Relaxed structures from a DFT study of SiH2(NEt2)2 adsorbed on amorphous InGaZnO4 with 6.9 OH per nm²

They can include metastable forms and reference structures, such as a clean host or a free molecule. Learned potentials proposed many of the starting structures, and made any amorphous part.

A slab (C8Ga24H50In24N2O110SiZn24), relaxed in r2SCAN+rVV10 with the first 98 atoms held:
243
Lattice="15.4868 0 0 -0.1021 15.0352 0 0 0 36" pbc="T T F"
H 13.029 4.179 5.038
H 4.184 5.554 5
H 5.234 11.696 5.038
H 11.877 13.072 5
O 13.683 4.069 5.732
H 7.177 4.803 5.737
O 5.889 11.587 5.732
H 14.87 12.321 5.737
O 4.207 5.426 5.95
O 11.899 12.943 5.95
O 13.053 0.759 6.05
O 5.259 8.277 6.05
H 0.749 6.621 6.134
H 8.441 14.139 6.134
O 7.815 4.482 6.381
O 0.02 12 6.381
H 9.416 5.014 6.561
H 1.622 12.531 6.561
Zn 7.619 2.545 6.902
Zn 15.311 10.063 6.902
O 5.814 2.281 7.016
Zn 14.177 5.475 7.03
O 0.263 6.619 6.963
O 13.507 9.799 7.016
Zn 6.383 12.993 7.03
O 7.955 14.137 6.963
In 13.474 2.422 7.124
Zn 4.81 3.884 7.088
Ga 4.793 6.894 7.071
In 5.679 9.94 7.124
Zn 12.502 11.401 7.088
Ga 12.486 14.412 7.071
O 10.194 4.968 7.162
O 2.399 12.485 7.162
O 9.234 1.816 7.442
O 1.44 9.334 7.442
O 5.685 5.521 8.051
O 12.799 6.346 8.114
O 13.377 13.039 8.051
O 5.005 13.863 8.114
O 3.44 1.095 8.243
Ga 9.948 3.357 8.173
Zn 7.566 5.383 8.236
O 11.132 8.613 8.243
Ga 2.154 10.875 8.173
Zn 15.258 12.901 8.236
O 14.334 3.949 8.269
O 6.54 11.467 8.269
O 11.721 3.012 8.376
O 3.424 4.023 8.447
H 2.582 4.517 8.396
In 10.544 6.698 8.402
O 3.55 7.158 8.45
O 3.927 10.53 8.376
O 11.116 11.54 8.447
H 10.275 12.035 8.396
In 2.75 14.216 8.402
O 11.243 14.675 8.45
In 5.529 0.868 8.578
In 1.426 7.387 8.645
In 13.221 8.385 8.578
In 9.118 14.905 8.645
O 13.867 1.059 8.787
O 6.073 8.577 8.787
O 8.496 6.919 8.881
O 0.701 14.437 8.881
O 8.463 3.826 9.243
O 0.668 11.343 9.243
O 7.379 0.467 9.582
In 12.734 4.636 9.6
O 1.461 5.46 9.619
O 15.071 7.985 9.582
In 4.939 12.153 9.6
O 9.153 12.978 9.619
Ga 15.463 0.855 9.681
O 1.015 2.371 9.734
Zn 0.083 4.048 9.749
Ga 7.668 8.373 9.681
O 8.707 9.889 9.734
Zn 7.775 11.566 9.749
In 12.019 1.399 9.783
In 4.501 5.53 9.838
In 4.225 8.917 9.783
In 12.194 13.047 9.838
In 3.087 2.375 9.89
In 10.779 9.893 9.89
O 10.985 5.633 10.12
O 3.19 13.151 10.12
O 5.166 2.21 10.183
O 12.858 9.728 10.183
O 9.916 1.225 10.385
Zn 8.12 2.108 10.381
O 2.121 8.743 10.385
Zn 0.326 9.626 10.381
Zn 7.973 4.783 10.968
O 14.294 5.046 10.964
Zn 0.179 12.3 10.968
O 6.499 12.564 10.964
O 6.315 5.736 10.877
O 14.001 13.256 10.881
O 12.467 3.002 10.972
O 4.692 10.522 10.97
O 2.755 0.63 11.128
O 10.432 8.138 11.107
O 3.537 4.283 11.212
O 11.232 11.798 11.201
Zn 14.95 6.877 11.294
Zn 7.149 14.38 11.276
Ga 1.911 5.081 11.434
O 4.294 7.421 11.431
Ga 9.607 12.587 11.428
O 15.102 0.833 11.528
O 7.307 8.375 11.522
O 11.971 14.936 11.472
O 7.451 2.977 11.899
Ga 10.6 6.36 11.862
O 15.138 10.498 11.904
Ga 2.814 13.881 11.879
Ga 10.346 0.491 12.049
Ga 6.085 7.109 12.08
Ga 2.572 8.007 12.099
Ga 13.774 14.612 12.104
O 0.906 3.71 12.177
O 1.341 6.649 12.212
O 8.635 11.225 12.217
O 9.047 14.15 12.221
In 5.434 2.293 12.284
O 9.22 5.137 12.321
In 13.105 9.846 12.276
O 1.418 12.672 12.328
In 1.458 1.621 12.449
In 9.157 9.129 12.443
In 13.258 3.883 12.598
In 5.455 11.402 12.606
O 6.335 0.361 12.684
O 13.945 7.885 12.658
O 12.035 5.618 12.881
O 4.281 13.181 12.901
O 10.129 1.857 13.226
Zn 8.914 3.348 13.162
O 2.415 9.476 13.189
Zn 1.118 10.879 13.164
O 9.79 7.332 13.449
O 3.527 2.23 13.529
O 11.182 9.785 13.505
O 1.968 14.856 13.458
Ga 13.344 6.569 13.759
O 6.671 6.94 13.82
O 13.138 11.432 13.759
Ga 5.65 14.071 13.796
O 5.536 3.794 13.852
O 14.244 14.453 13.876
O 13.007 2.331 14.005
Ga 0.568 4.098 13.981
O 14.464 5.038 14.011
Ga 8.322 11.612 14.018
O 6.696 12.498 13.996
O 5.265 9.883 14.051
Zn 8.504 6.077 14.189
H 13.989 11.579 14.225
Zn 0.651 13.647 14.21
H 8.297 0.2 14.274
H 6.393 3.913 14.318
O 0.646 2.281 14.408
O 3.703 7.376 14.371
O 2.184 4.713 14.532
O 8.398 9.79 14.458
Ga 11.352 1.823 14.62
Ga 3.637 9.214 14.559
O 9.912 12.334 14.632
Zn 14.518 1.349 14.707
O 8.126 4.22 14.747
Zn 6.764 8.859 14.735
Ga 11.531 11.234 14.75
O 0.27 11.777 14.713
Ga 3.859 3.696 14.751
O 11.273 15.024 14.909
In 2.92 0.747 15.081
In 10.535 8.309 15.09
O 8.19 14.815 15.144
Zn 5.432 6.436 15.205
O 12.493 7.273 15.273
O 4.785 14.809 15.293
Zn 12.994 14.102 15.385
H 8.63 3.94 15.524
Ga 2.72 6.226 15.458
Ga 9.811 14.028 15.461
H 0.563 11.518 15.593
H 5.49 0.313 15.821
O 10.635 2.907 15.889
O 4.236 5.179 15.928
H 13.068 7.769 15.867
O 9.161 7.006 16
O 1.419 14.523 16.022
H 11.223 3.638 16.102
O 12.167 12.511 16.068
O 3.662 2.392 16.181
O 2.936 9.708 16.159
O 11.363 9.893 16.151
O 6.29 7.841 16.335
O 14.229 0.373 16.366
H 7.535 12.665 16.352
O 1.498 6.99 16.507
H 3.356 10.48 16.546
H 0.693 14.92 16.526
H 8.449 7.35 16.555
H 1.749 7.91 16.667
H 8.653 11.371 16.878
H 3.339 2.743 17.015
H 5.734 8.249 17.004
H 11.032 10.331 16.962
H 13.769 0.742 17.125
C 8.003 12.18 17.213
H 11.004 0.669 17.447
N 9.938 13.837 17.433
H 9.267 0.76 17.642
H 14.746 13.1 17.624
H 10.673 11.589 17.739
Si 11.616 12.796 17.658
H 12.316 14.147 17.73
H 7.197 11.737 17.804
C 10.158 0.202 17.949
C 8.744 13.193 18.067
H 13.307 9.667 18.346
H 8.043 13.988 18.336
H 15.199 11.66 18.541
C 14.933 12.715 18.629
N 12.507 12.21 19.034
H 9.066 12.717 19
H 0.306 13.254 19.036
C 13.236 9.836 19.423
H 11.238 10.621 19.428
C 10.353 0.284 19.453
C 13.698 12.913 19.507
H 13.485 13.986 19.56
H 10.519 1.323 19.74
C 12.238 10.954 19.717
H 14.233 10.075 19.796
H 11.118 14.733 19.766
H 12.919 8.905 19.901
H 9.381 14.96 20.004
H 13.912 12.588 20.531
H 12.204 11.129 20.802

A slab (C8Ga24H50In24N2O110SiZn24), relaxed in r2SCAN+rVV10 with the first 98 atoms held:
243
Lattice="15.4868 0 0 -0.1021 15.0352 0 0 0 36" pbc="T T F"
H 13.029 4.179 5.038
H 4.184 5.554 5
H 5.234 11.696 5.038
H 11.877 13.072 5
O 13.683 4.069 5.732
H 7.177 4.803 5.737
O 5.889 11.587 5.732
H 14.87 12.321 5.737
O 4.207 5.426 5.95
O 11.899 12.943 5.95
O 13.053 0.759 6.05
O 5.259 8.277 6.05
H 0.749 6.621 6.134
H 8.441 14.139 6.134
O 7.815 4.482 6.381
O 0.02 12 6.381
H 9.416 5.014 6.561
H 1.622 12.531 6.561
Zn 7.619 2.545 6.902
Zn 15.311 10.063 6.902
O 5.814 2.281 7.016
Zn 14.177 5.475 7.03
O 0.263 6.619 6.963
O 13.507 9.799 7.016
Zn 6.383 12.993 7.03
O 7.955 14.137 6.963
In 13.474 2.422 7.124
Zn 4.81 3.884 7.088
Ga 4.793 6.894 7.071
In 5.679 9.94 7.124
Zn 12.502 11.401 7.088
Ga 12.486 14.412 7.071
O 10.194 4.968 7.162
O 2.399 12.485 7.162
O 9.234 1.816 7.442
O 1.44 9.334 7.442
O 5.685 5.521 8.051
O 12.799 6.346 8.114
O 13.377 13.039 8.051
O 5.005 13.863 8.114
O 3.44 1.095 8.243
Ga 9.948 3.357 8.173
Zn 7.566 5.383 8.236
O 11.132 8.613 8.243
Ga 2.154 10.875 8.173
Zn 15.258 12.901 8.236
O 14.334 3.949 8.269
O 6.54 11.467 8.269
O 11.721 3.012 8.376
O 3.424 4.023 8.447
H 2.582 4.517 8.396
In 10.544 6.698 8.402
O 3.55 7.158 8.45
O 3.927 10.53 8.376
O 11.116 11.54 8.447
H 10.275 12.035 8.396
In 2.75 14.216 8.402
O 11.243 14.675 8.45
In 5.529 0.868 8.578
In 1.426 7.387 8.645
In 13.221 8.385 8.578
In 9.118 14.905 8.645
O 13.867 1.059 8.787
O 6.073 8.577 8.787
O 8.496 6.919 8.881
O 0.701 14.437 8.881
O 8.463 3.826 9.243
O 0.668 11.343 9.243
O 7.379 0.467 9.582
In 12.734 4.636 9.6
O 1.461 5.46 9.619
O 15.071 7.985 9.582
In 4.939 12.153 9.6
O 9.153 12.978 9.619
Ga 15.463 0.855 9.681
O 1.015 2.371 9.734
Zn 0.083 4.048 9.749
Ga 7.668 8.373 9.681
O 8.707 9.889 9.734
Zn 7.775 11.566 9.749
In 12.019 1.399 9.783
In 4.501 5.53 9.838
In 4.225 8.917 9.783
In 12.194 13.047 9.838
In 3.087 2.375 9.89
In 10.779 9.893 9.89
O 10.985 5.633 10.12
O 3.19 13.151 10.12
O 5.166 2.21 10.183
O 12.858 9.728 10.183
O 9.916 1.225 10.385
Zn 8.12 2.108 10.381
O 2.121 8.743 10.385
Zn 0.326 9.626 10.381
Zn 7.973 4.783 10.968
O 14.294 5.046 10.964
Zn 0.179 12.3 10.968
O 6.499 12.564 10.964
O 6.318 5.739 10.873
O 13.997 13.253 10.885
O 12.456 3.003 10.98
O 4.708 10.516 10.971
O 2.736 0.635 11.123
O 10.441 8.15 11.117
O 3.546 4.291 11.213
O 11.229 11.799 11.207
Zn 14.96 6.867 11.288
Zn 7.137 14.383 11.304
Ga 1.919 5.084 11.431
O 4.295 7.422 11.437
Ga 9.602 12.591 11.43
O 15.106 0.843 11.528
O 7.312 8.371 11.523
O 11.97 14.944 11.49
O 7.456 2.979 11.903
Ga 10.602 6.37 11.854
O 15.158 10.496 11.904
Ga 2.803 13.889 11.865
Ga 10.33 0.491 12.059
Ga 6.086 7.109 12.077
Ga 2.571 8.011 12.093
Ga 13.786 14.621 12.096
O 0.921 3.718 12.173
O 1.346 6.65 12.214
O 8.622 11.226 12.214
O 9.037 14.147 12.226
In 5.433 2.277 12.288
O 9.226 5.147 12.309
In 13.131 9.827 12.267
O 1.406 12.687 12.327
In 9.15 9.141 12.444
In 1.474 1.624 12.494
In 13.237 3.873 12.614
O 13.953 7.877 12.649
In 5.48 11.42 12.601
O 6.305 0.347 12.687
O 12.022 5.62 12.883
O 4.254 13.147 12.864
Zn 8.939 3.35 13.132
Zn 1.149 10.891 13.148
O 2.424 9.471 13.194
O 10.119 1.833 13.272
O 9.791 7.347 13.449
O 3.531 2.227 13.509
O 11.205 9.783 13.529
O 2.002 14.863 13.464
Ga 13.336 6.571 13.748
O 6.678 6.93 13.817
O 13.226 11.358 13.777
Ga 5.526 14.097 13.828
O 5.524 3.775 13.869
O 14.295 14.463 13.863
Ga 0.549 4.115 13.967
O 14.447 5.05 14.005
O 5.284 9.891 14.043
Ga 8.293 11.632 14.011
O 6.702 12.558 14.014
O 12.963 2.364 14.073
Zn 8.517 6.089 14.172
H 14.087 11.511 14.223
Zn 0.703 13.653 14.225
H 6.377 3.927 14.318
O 0.574 2.312 14.389
O 3.721 7.383 14.405
O 8.393 9.799 14.459
O 2.159 4.725 14.552
Ga 3.655 9.225 14.556
O 9.897 12.286 14.61
Zn 14.483 1.35 14.728
Ga 11.321 1.807 14.684
Ga 3.813 3.671 14.746
O 8.21 4.236 14.741
Zn 6.768 8.849 14.725
Ga 11.595 11.235 14.733
O 0.313 11.774 14.72
O 11.453 0.021 15.064
H 8.04 0.061 15.115
In 3.112 0.619 15.084
In 10.55 8.325 15.084
Zn 5.435 6.422 15.197
O 12.501 7.285 15.269
Zn 13.121 14.02 15.35
O 4.883 14.834 15.338
H 8.781 3.973 15.48
Ga 2.733 6.222 15.476
H 0.643 11.505 15.583
H 7.345 2.145 15.741
H 13.083 7.819 15.821
Ga 10.396 13.653 15.766
O 8.448 14.669 15.814
O 4.245 5.156 15.918
O 10.555 2.853 15.974
O 9.187 7.038 16.025
O 12.017 12.621 15.971
O 1.488 14.483 16.025
O 3.463 2.412 16.2
H 11.129 3.587 16.215
O 2.973 9.75 16.156
O 11.443 9.898 16.164
O 6.31 7.826 16.334
O 14.248 0.333 16.403
H 5.785 2.582 16.427
H 5.992 0.356 16.474
H 8.451 7.403 16.535
H 3.387 10.544 16.502
H 0.782 14.921 16.519
O 1.549 6.997 16.564
C 6.784 2.222 16.675
H 1.804 7.92 16.7
H 9.21 11.181 16.654
H 2.807 2.758 16.812
H 5.738 8.238 16.988
H 11.242 10.239 17.039
H 13.741 0.76 17.099
N 6.603 0.833 17.206
H 7.271 4.216 17.243
H 7.77 11.968 17.301
Si 8.157 14.872 17.479
C 7.457 3.209 17.617
C 8.734 11.531 17.569
H 8.534 3.063 17.676
N 9.807 13.815 17.655
H 11.063 0.516 17.837
H 3.988 14.734 17.78
H 11.845 14.049 18.139
H 8.852 0.983 18.189
H 8.533 10.657 18.193
C 9.609 12.51 18.334
H 7.404 13.883 18.28
C 10.903 14.577 18.332
C 5.801 0.84 18.466
H 5.236 1.774 18.496
H 10.598 12.069 18.512
H 5.262 13.746 18.48
H 7.039 3.159 18.623
C 4.743 14.7 18.565
H 6.492 0.851 19.316
H 9.161 12.695 19.316
H 4.236 14.728 19.531
C 10.727 14.77 19.831
H 9.866 0.187 20.071
H 11.611 0.404 20.195
H 10.817 13.834 20.38

A slab (C8Ga24H50In24N2O110SiZn24), relaxed in r2SCAN+rVV10 with the first 98 atoms held:
243
Lattice="15.4868 0 0 -0.1021 15.0352 0 0 0 36" pbc="T T F"
H 13.029 4.179 5.038
H 4.184 5.554 5
H 5.234 11.696 5.038
H 11.877 13.072 5
O 13.683 4.069 5.732
H 7.177 4.803 5.737
O 5.889 11.587 5.732
H 14.87 12.321 5.737
O 4.207 5.426 5.95
O 11.899 12.943 5.95
O 13.053 0.759 6.05
O 5.259 8.277 6.05
H 0.749 6.621 6.134
H 8.441 14.139 6.134
O 7.815 4.482 6.381
O 0.02 12 6.381
H 9.416 5.014 6.561
H 1.622 12.531 6.561
Zn 7.619 2.545 6.902
Zn 15.311 10.063 6.902
O 5.814 2.281 7.016
Zn 14.177 5.475 7.03
O 0.263 6.619 6.963
O 13.507 9.799 7.016
Zn 6.383 12.993 7.03
O 7.955 14.137 6.963
In 13.474 2.422 7.124
Zn 4.81 3.884 7.088
Ga 4.793 6.894 7.071
In 5.679 9.94 7.124
Zn 12.502 11.401 7.088
Ga 12.486 14.412 7.071
O 10.194 4.968 7.162
O 2.399 12.485 7.162
O 9.234 1.816 7.442
O 1.44 9.334 7.442
O 5.685 5.521 8.051
O 12.799 6.346 8.114
O 13.377 13.039 8.051
O 5.005 13.863 8.114
O 3.44 1.095 8.243
Ga 9.948 3.357 8.173
Zn 7.566 5.383 8.236
O 11.132 8.613 8.243
Ga 2.154 10.875 8.173
Zn 15.258 12.901 8.236
O 14.334 3.949 8.269
O 6.54 11.467 8.269
O 11.721 3.012 8.376
O 3.424 4.023 8.447
H 2.582 4.517 8.396
In 10.544 6.698 8.402
O 3.55 7.158 8.45
O 3.927 10.53 8.376
O 11.116 11.54 8.447
H 10.275 12.035 8.396
In 2.75 14.216 8.402
O 11.243 14.675 8.45
In 5.529 0.868 8.578
In 1.426 7.387 8.645
In 13.221 8.385 8.578
In 9.118 14.905 8.645
O 13.867 1.059 8.787
O 6.073 8.577 8.787
O 8.496 6.919 8.881
O 0.701 14.437 8.881
O 8.463 3.826 9.243
O 0.668 11.343 9.243
O 7.379 0.467 9.582
In 12.734 4.636 9.6
O 1.461 5.46 9.619
O 15.071 7.985 9.582
In 4.939 12.153 9.6
O 9.153 12.978 9.619
Ga 15.463 0.855 9.681
O 1.015 2.371 9.734
Zn 0.083 4.048 9.749
Ga 7.668 8.373 9.681
O 8.707 9.889 9.734
Zn 7.775 11.566 9.749
In 12.019 1.399 9.783
In 4.501 5.53 9.838
In 4.225 8.917 9.783
In 12.194 13.047 9.838
In 3.087 2.375 9.89
In 10.779 9.893 9.89
O 10.985 5.633 10.12
O 3.19 13.151 10.12
O 5.166 2.21 10.183
O 12.858 9.728 10.183
O 9.916 1.225 10.385
Zn 8.12 2.108 10.381
O 2.121 8.743 10.385
Zn 0.326 9.626 10.381
Zn 7.973 4.783 10.968
O 14.294 5.046 10.964
Zn 0.179 12.3 10.968
O 6.499 12.564 10.964
O 6.314 5.735 10.876
O 14.003 13.245 10.88
O 12.485 3.001 10.973
O 4.7 10.515 10.969
O 2.739 0.632 11.12
O 10.437 8.15 11.121
O 3.539 4.282 11.212
O 11.227 11.799 11.211
Zn 14.954 6.871 11.291
Zn 7.154 14.389 11.289
Ga 1.911 5.075 11.435
O 4.291 7.416 11.44
Ga 9.599 12.591 11.434
O 11.987 14.935 11.437
O 15.104 0.85 11.522
O 7.307 8.37 11.522
O 7.452 2.982 11.902
Ga 10.599 6.367 11.863
O 15.145 10.498 11.902
Ga 2.809 13.887 11.861
Ga 10.363 0.481 12.084
Ga 6.086 7.104 12.081
Ga 2.567 8.003 12.082
Ga 13.783 14.621 12.079
O 0.911 3.708 12.19
O 1.344 6.644 12.213
O 8.609 11.227 12.213
O 9.037 14.157 12.217
In 5.424 2.317 12.282
O 9.209 5.156 12.328
In 13.118 9.828 12.277
O 1.414 12.681 12.327
In 9.147 9.14 12.449
In 1.462 1.618 12.464
O 6.252 0.362 12.64
In 13.261 3.888 12.601
In 5.471 11.406 12.597
O 13.956 7.879 12.657
O 12.033 5.625 12.885
O 4.248 13.138 12.863
Zn 1.134 10.873 13.144
O 10.204 1.933 13.189
Zn 8.924 3.348 13.151
O 2.419 9.465 13.17
O 3.528 2.243 13.541
O 9.791 7.348 13.456
O 11.201 9.777 13.537
O 2.014 14.866 13.463
O 5.514 3.839 13.837
Ga 13.347 6.571 13.761
O 6.662 6.94 13.825
O 13.226 11.325 13.841
Ga 5.554 14.094 13.756
O 14.375 14.453 13.82
Ga 0.571 4.104 13.992
O 14.473 5.054 14.009
Ga 8.27 11.619 14.017
O 6.686 12.572 13.99
O 13.049 2.39 14.068
O 5.261 9.91 14.069
Zn 8.505 6.095 14.183
Zn 0.734 13.613 14.19
H 6.376 3.951 14.294
H 14.091 11.452 14.288
O 0.652 2.287 14.428
O 11.429 14.901 14.431
O 2.18 4.743 14.546
O 3.721 7.418 14.467
O 8.363 9.793 14.451
Ga 11.423 1.706 14.561
Ga 3.619 9.257 14.563
O 9.867 12.244 14.62
Zn 14.537 1.334 14.726
O 8.124 4.231 14.734
Zn 6.742 8.854 14.739
O 0.338 11.749 14.735
Ga 3.848 3.709 14.761
Ga 11.561 11.219 14.765
In 2.941 0.758 15.101
In 10.547 8.316 15.097
Zn 5.436 6.438 15.226
Zn 13.16 13.94 15.217
O 12.506 7.295 15.275
O 4.76 14.821 15.266
Ga 2.724 6.237 15.501
Ga 10.462 13.746 15.524
H 8.498 3.955 15.578
H 0.733 11.457 15.564
H 13.09 7.796 15.855
O 11.973 12.68 15.95
O 4.237 5.182 15.952
O 9.179 7.016 16.02
O 1.442 14.51 16.033
O 10.662 2.264 16.118
O 2.821 9.885 16.075
O 3.575 2.438 16.204
O 11.373 9.914 16.201
H 5.087 14.485 16.152
O 14.148 0.298 16.342
O 6.356 7.812 16.348
H 3.297 10.638 16.437
H 8.433 7.389 16.512
H 4.89 11.778 16.451
H 0.708 14.893 16.534
H 11.169 2.944 16.57
O 1.51 6.991 16.571
H 7.3 12.503 16.605
H 9.736 0.475 16.719
H 1.723 7.927 16.683
O 9.384 14.574 16.682
H 6.29 1.399 16.905
H 13.621 0.69 17.044
H 3.18 2.813 16.996
H 5.842 8.228 17.046
H 11.019 10.273 17.02
Si 6.009 12.272 17.293
H 8.703 10.313 17.354
N 5.522 13.885 17.753
H 7.513 14.505 17.784
C 6.405 1.222 17.976
H 4.697 9.788 17.957
H 3.529 13.303 17.95
H 3.771 15.03 17.993
H 7.245 1.82 18.332
C 4.19 14.08 18.349
C 6.574 14.789 18.264
H 8.158 8.992 18.388
C 8.558 10.008 18.395
N 6.298 11.041 18.447
H 5.504 1.589 18.472
C 5.372 9.974 18.801
H 9.527 9.981 18.903
H 5.946 9.051 18.958
C 7.61 10.98 19.091
H 8.054 11.981 19.087
H 6.705 14.643 19.344
H 3.851 11.085 19.868
C 4.163 14.068 19.871
C 4.532 10.25 20.043
H 7.491 10.707 20.146
H 3.131 14.062 20.224
H 3.934 9.375 20.305
H 4.668 13.185 20.266
H 4.652 14.95 20.288
H 5.164 10.5 20.899

A slab (C8Ga24H50In24N2O110SiZn24), relaxed in r2SCAN+rVV10 with the first 98 atoms held:
243
Lattice="15.4868 0 0 -0.1021 15.0352 0 0 0 36" pbc="T T F"
H 13.029 4.179 5.038
H 4.184 5.554 5
H 5.234 11.696 5.038
H 11.877 13.072 5
O 13.683 4.069 5.732
H 7.177 4.803 5.737
O 5.889 11.587 5.732
H 14.87 12.321 5.737
O 4.207 5.426 5.95
O 11.899 12.943 5.95
O 13.053 0.759 6.05
O 5.259 8.277 6.05
H 0.749 6.621 6.134
H 8.441 14.139 6.134
O 7.815 4.482 6.381
O 0.02 12 6.381
H 9.416 5.014 6.561
H 1.622 12.531 6.561
Zn 7.619 2.545 6.902
Zn 15.311 10.063 6.902
O 5.814 2.281 7.016
Zn 14.177 5.475 7.03
O 0.263 6.619 6.963
O 13.507 9.799 7.016
Zn 6.383 12.993 7.03
O 7.955 14.137 6.963
In 13.474 2.422 7.124
Zn 4.81 3.884 7.088
Ga 4.793 6.894 7.071
In 5.679 9.94 7.124
Zn 12.502 11.401 7.088
Ga 12.486 14.412 7.071
O 10.194 4.968 7.162
O 2.399 12.485 7.162
O 9.234 1.816 7.442
O 1.44 9.334 7.442
O 5.685 5.521 8.051
O 12.799 6.346 8.114
O 13.377 13.039 8.051
O 5.005 13.863 8.114
O 3.44 1.095 8.243
Ga 9.948 3.357 8.173
Zn 7.566 5.383 8.236
O 11.132 8.613 8.243
Ga 2.154 10.875 8.173
Zn 15.258 12.901 8.236
O 14.334 3.949 8.269
O 6.54 11.467 8.269
O 11.721 3.012 8.376
O 3.424 4.023 8.447
H 2.582 4.517 8.396
In 10.544 6.698 8.402
O 3.55 7.158 8.45
O 3.927 10.53 8.376
O 11.116 11.54 8.447
H 10.275 12.035 8.396
In 2.75 14.216 8.402
O 11.243 14.675 8.45
In 5.529 0.868 8.578
In 1.426 7.387 8.645
In 13.221 8.385 8.578
In 9.118 14.905 8.645
O 13.867 1.059 8.787
O 6.073 8.577 8.787
O 8.496 6.919 8.881
O 0.701 14.437 8.881
O 8.463 3.826 9.243
O 0.668 11.343 9.243
O 7.379 0.467 9.582
In 12.734 4.636 9.6
O 1.461 5.46 9.619
O 15.071 7.985 9.582
In 4.939 12.153 9.6
O 9.153 12.978 9.619
Ga 15.463 0.855 9.681
O 1.015 2.371 9.734
Zn 0.083 4.048 9.749
Ga 7.668 8.373 9.681
O 8.707 9.889 9.734
Zn 7.775 11.566 9.749
In 12.019 1.399 9.783
In 4.501 5.53 9.838
In 4.225 8.917 9.783
In 12.194 13.047 9.838
In 3.087 2.375 9.89
In 10.779 9.893 9.89
O 10.985 5.633 10.12
O 3.19 13.151 10.12
O 5.166 2.21 10.183
O 12.858 9.728 10.183
O 9.916 1.225 10.385
Zn 8.12 2.108 10.381
O 2.121 8.743 10.385
Zn 0.326 9.626 10.381
Zn 7.973 4.783 10.968
O 14.294 5.046 10.964
Zn 0.179 12.3 10.968
O 6.499 12.564 10.964
O 6.31 5.73 10.881
O 14.006 13.259 10.877
O 12.48 2.998 10.969
O 4.688 10.521 10.974
O 2.76 0.63 11.132
O 10.401 8.112 11.082
O 3.532 4.279 11.21
O 11.238 11.811 11.199
Zn 14.94 6.881 11.299
Zn 7.154 14.379 11.277
Ga 1.905 5.073 11.435
O 4.292 7.418 11.439
Ga 9.61 12.589 11.43
O 15.111 0.835 11.532
O 7.312 8.374 11.524
O 11.979 14.943 11.474
O 7.457 2.978 11.901
Ga 10.605 6.365 11.869
O 15.121 10.503 11.902
Ga 2.819 13.88 11.875
Ga 10.351 0.497 12.053
Ga 6.094 7.109 12.081
Ga 2.566 7.997 12.083
Ga 13.779 14.616 12.095
O 0.91 3.702 12.199
O 1.34 6.639 12.216
O 8.626 11.229 12.199
O 9.05 14.157 12.224
In 5.439 2.296 12.282
O 9.207 5.164 12.329
In 13.086 9.855 12.281
O 1.42 12.671 12.323
In 1.465 1.618 12.455
In 9.184 9.125 12.458
In 13.282 3.875 12.591
In 5.463 11.398 12.608
O 6.333 0.362 12.685
O 13.942 7.883 12.665
O 12.042 5.599 12.877
O 4.277 13.174 12.898
Zn 1.115 10.865 13.141
O 10.152 1.888 13.21
Zn 8.923 3.365 13.16
O 2.399 9.453 13.178
O 11.18 9.799 13.388
O 3.522 2.235 13.536
O 9.839 7.346 13.49
O 1.975 14.851 13.464
Ga 13.339 6.561 13.762
O 6.666 6.944 13.826
O 13.124 11.436 13.838
Ga 5.638 14.07 13.79
O 5.535 3.792 13.851
O 14.273 14.42 13.866
O 13.052 2.302 13.984
Ga 0.572 4.087 14.005
O 14.471 5.027 14.016
Ga 8.32 11.61 14.001
O 6.698 12.508 13.997
O 5.241 9.901 14.079
Zn 8.52 6.102 14.202
Zn 0.681 13.61 14.196
H 8.315 0.182 14.298
H 6.396 3.927 14.306
H 13.973 11.541 14.307
O 0.659 2.264 14.436
O 8.371 9.796 14.434
O 3.707 7.401 14.458
Ga 11.389 1.814 14.587
O 2.18 4.713 14.574
Ga 3.604 9.242 14.565
O 9.927 12.312 14.596
Zn 14.543 1.305 14.719
O 8.119 4.229 14.739
Zn 6.75 8.864 14.73
O 0.355 11.741 14.744
Ga 3.866 3.697 14.761
Ga 11.482 11.129 14.772
O 11.292 14.998 14.784
In 2.915 0.755 15.084
Zn 5.439 6.443 15.222
In 10.553 8.315 15.162
O 8.247 14.815 15.175
O 12.525 7.231 15.3
Zn 12.965 14.049 15.274
O 4.779 14.81 15.291
Ga 9.865 13.996 15.411
H 8.58 3.954 15.543
Ga 2.728 6.219 15.507
H 0.834 11.466 15.535
H 5.484 0.316 15.815
H 13.099 7.801 15.825
O 10.726 2.845 15.925
O 4.251 5.17 15.944
O 9.153 6.967 16.012
O 1.421 14.521 16.031
H 11.273 3.625 16.064
O 2.795 9.885 16.069
O 11.292 9.91 16.147
O 12.113 12.564 16.138
O 3.674 2.388 16.191
O 6.316 7.84 16.345
O 14.12 0.325 16.372
H 7.626 12.632 16.353
H 14.181 11.005 16.503
H 0.704 14.91 16.549
O 1.539 6.991 16.595
H 8.435 7.315 16.556
H 3.353 10.501 16.552
H 1.759 7.929 16.674
H 3.35 2.744 17.023
H 5.793 8.238 17.045
H 8.751 11.427 17.048
H 13.669 0.801 17.074
C 8.086 12.263 17.275
H 9.86 0.88 17.357
H 12.305 10.313 17.444
N 10.081 13.812 17.368
H 11.532 0.38 17.462
C 14.224 11.02 17.592
H 14.569 13.163 17.642
H 0.54 12.184 17.743
Si 11.573 12.509 17.703
C 10.53 0.159 17.838
H 14.743 10.107 17.905
H 7.274 11.886 17.901
C 8.803 13.388 18.003
N 12.824 10.967 18.08
C 14.985 12.246 18.062
H 8.14 14.258 18.051
H 10.566 11.591 18.282
H 12.282 13.409 18.644
H 11.896 8.533 18.977
H 9.013 13.081 19.033
H 13.66 8.534 19.114
H 14.98 12.338 19.15
C 10.491 0.376 19.343
C 12.74 8.947 19.533
C 12.722 10.465 19.466
H 10.855 1.382 19.556
H 9.478 0.307 19.74
H 11.789 10.842 19.894
H 11.018 14.701 19.88
H 13.539 10.897 20.048
H 12.666 8.607 20.567
